Relaxed structures: P63/mmc Zr(0001) on P-3m1 ZrTe2(0001)

13 cells of Zr(0001) on 9 of ZrTe2(0001), with [2-750] along [11-20]; the film is strained by +2.5% and +2.5% in the plane and −1.6% along its normal. The learned potential PET-MAD placed the film on the substrate, for up to three pairs of terminations. DFT then relaxed up to 6 Å on each side of the interface, with the rest of the substrate held and the rest of the film rigid, and the same atoms of each slab alone.

The interface (Te36Zr83), relaxed in r2SCAN+rVV10:
119
Lattice="11.9655 0 0 -5.9828 10.3625 0 0 0 35.84" pbc="T T F"
Te 1.988 1.147 6.629
Te 5.976 1.147 6.629
Te 9.965 1.147 6.629
Te -0.006 4.601 6.629
Te 3.982 4.601 6.629
Te 7.971 4.601 6.629
Te -2.001 8.055 6.629
Te 1.988 8.055 6.629
Te 5.976 8.055 6.629
Zr 1.981 3.439 8.397
Zr 5.969 3.439 8.397
Zr 9.958 3.439 8.397
Zr -0.013 6.893 8.397
Zr 3.975 6.893 8.397
Zr 7.964 6.893 8.397
Zr -2.007 10.347 8.397
Zr 1.981 10.347 8.397
Zr 5.97 10.347 8.397
Te -0.012 2.299 10.159
Te 3.977 2.299 10.159
Te 7.965 2.299 10.159
Te -2.006 5.753 10.159
Te 1.982 5.753 10.159
Te 5.971 5.753 10.159
Te -4 9.207 10.159
Te -0.012 9.207 10.159
Te 3.977 9.207 10.159
Te 5.941 1.142 13.254
Te 7.966 4.573 13.339
Te 5.983 8.039 13.299
Te 2.036 1.247 13.406
Te 10.097 1.169 13.401
Te -0.008 4.597 13.402
Te 3.916 4.692 13.353
Te -2.036 7.945 13.357
Te 1.875 8.054 13.438
Zr 7.989 0.102 14.974
Zr 5.903 3.423 14.986
Zr -1.991 10.255 14.999
Zr 9.951 3.475 15.127
Zr 7.877 6.854 15.118
Zr 3.998 7.031 15.083
Zr -5.798 10.23 15.097
Zr 2.011 3.61 15.213
Zr -0.158 6.819 15.225
Te 4.016 2.157 16.938
Te 7.829 2.348 16.932
Te 5.778 5.618 16.921
Te 3.978 9.455 16.899
Te 0.166 2.278 16.96
Te -2.204 5.566 17.035
Te 1.937 6.016 17.008
Te -3.794 9.112 16.963
Te 0.099 9.3 16.95
Zr 0.005 4.58 19.019
Zr 4.423 0.019 19.119
Zr 7.782 0.335 19.088
Zr 5.791 3.067 19.113
Zr 10.934 1.197 19.316
Zr 2.23 2.391 19.262
Zr 8.953 3.71 19.315
Zr 3.447 5.337 19.33
Zr -2.373 7.224 19.33
Zr 0.771 7.644 19.307
Zr 6.642 6.319 19.518
Zr 4.184 8.358 19.513
Zr -4.796 9.438 19.592
Zr 2.766 0.431 21.738
Zr 6.011 1.141 21.65
Zr 9.109 1.843 21.717
Zr 0.34 2.742 21.657
Zr 3.801 3.467 21.713
Zr 6.974 4.287 21.737
Zr -1.748 5.234 21.669
Zr 1.438 5.8 21.669
Zr -0.938 8.447 21.723
Zr 2.24 9.074 21.728
Zr 4.634 6.622 21.878
Zr -4.062 7.556 21.908
Zr 5.416 9.924 21.902
Zr 7.832 0.591 24.279
Zr 11.054 1.388 24.279
Zr 2.31 2.186 24.279
Zr 5.531 2.983 24.279
Zr 8.753 3.78 24.279
Zr 0.009 4.577 24.279
Zr 3.23 5.374 24.279
Zr 6.452 6.171 24.279
Zr -2.292 6.968 24.279
Zr 0.929 7.765 24.279
Zr 4.15 8.562 24.279
Zr -4.594 9.36 24.279
Zr -1.372 10.157 24.279
Zr 2.772 0.327 26.858
Zr 5.993 1.125 26.858
Zr 9.215 1.922 26.858
Zr 0.471 2.719 26.858
Zr 3.692 3.516 26.858
Zr 6.914 4.313 26.858
Zr -1.83 5.11 26.858
Zr 1.391 5.907 26.858
Zr 4.613 6.704 26.858
Zr -4.131 7.501 26.858
Zr -0.91 8.299 26.858
Zr 2.312 9.096 26.858
Zr 5.533 9.893 26.858
Zr 7.826 0.591 29.25
Zr 11.048 1.388 29.25
Zr 2.304 2.185 29.25
Zr 5.525 2.982 29.25
Zr 8.747 3.779 29.25
Zr 0.003 4.576 29.25
Zr 3.224 5.374 29.25
Zr 6.446 6.171 29.25
Zr -2.298 6.968 29.25
Zr 0.923 7.765 29.25
Zr 4.145 8.562 29.25
Zr -4.599 9.359 29.25
Zr -1.378 10.156 29.25

The strained slab of P63/mmc Zr(0001) alone (Zr65), relaxed in r2SCAN+rVV10:
65
Lattice="11.9655 0 0 -5.9828 10.3625 0 0 0 23.04" pbc="T T F"
Zr 7.855 0.629 6.582
Zr 11.077 1.426 6.581
Zr 2.332 2.223 6.582
Zr 5.555 3.019 6.581
Zr 8.776 3.817 6.582
Zr 0.031 4.614 6.581
Zr 3.254 5.412 6.581
Zr 6.474 6.208 6.581
Zr -2.269 7.005 6.581
Zr 0.952 7.802 6.581
Zr 4.174 8.599 6.581
Zr -4.571 9.397 6.581
Zr -1.349 10.194 6.581
Zr 2.791 0.357 8.948
Zr 6.012 1.155 8.948
Zr 9.234 1.952 8.948
Zr 0.49 2.749 8.948
Zr 3.712 3.546 8.948
Zr 6.933 4.343 8.948
Zr -1.81 5.14 8.948
Zr 1.411 5.937 8.948
Zr 4.632 6.735 8.948
Zr -4.112 7.531 8.948
Zr -0.89 8.329 8.948
Zr 2.331 9.125 8.948
Zr 5.552 9.923 8.948
Zr 7.838 0.623 11.524
Zr 11.059 1.42 11.524
Zr 2.315 2.217 11.524
Zr 5.537 3.014 11.524
Zr 8.758 3.811 11.524
Zr 0.014 4.608 11.524
Zr 3.235 5.405 11.524
Zr 6.457 6.202 11.524
Zr -2.287 6.999 11.524
Zr 0.934 7.797 11.524
Zr 4.156 8.594 11.524
Zr -4.588 9.391 11.524
Zr -1.367 10.188 11.524
Zr 2.777 0.359 14.102
Zr 5.999 1.156 14.102
Zr 9.22 1.953 14.102
Zr 0.476 2.75 14.102
Zr 3.698 3.547 14.102
Zr 6.919 4.344 14.102
Zr -1.825 5.141 14.102
Zr 1.397 5.938 14.102
Zr 4.618 6.735 14.102
Zr -4.126 7.533 14.102
Zr -0.904 8.33 14.102
Zr 2.317 9.127 14.102
Zr 5.539 9.924 14.102
Zr 7.832 0.622 16.494
Zr 11.053 1.419 16.494
Zr 2.309 2.216 16.494
Zr 5.531 3.013 16.494
Zr 8.752 3.811 16.494
Zr 0.008 4.608 16.494
Zr 3.23 5.405 16.494
Zr 6.451 6.202 16.494
Zr -2.293 6.999 16.494
Zr 0.929 7.796 16.494
Zr 4.15 8.593 16.494
Zr -4.594 9.39 16.494
Zr -1.372 10.187 16.494
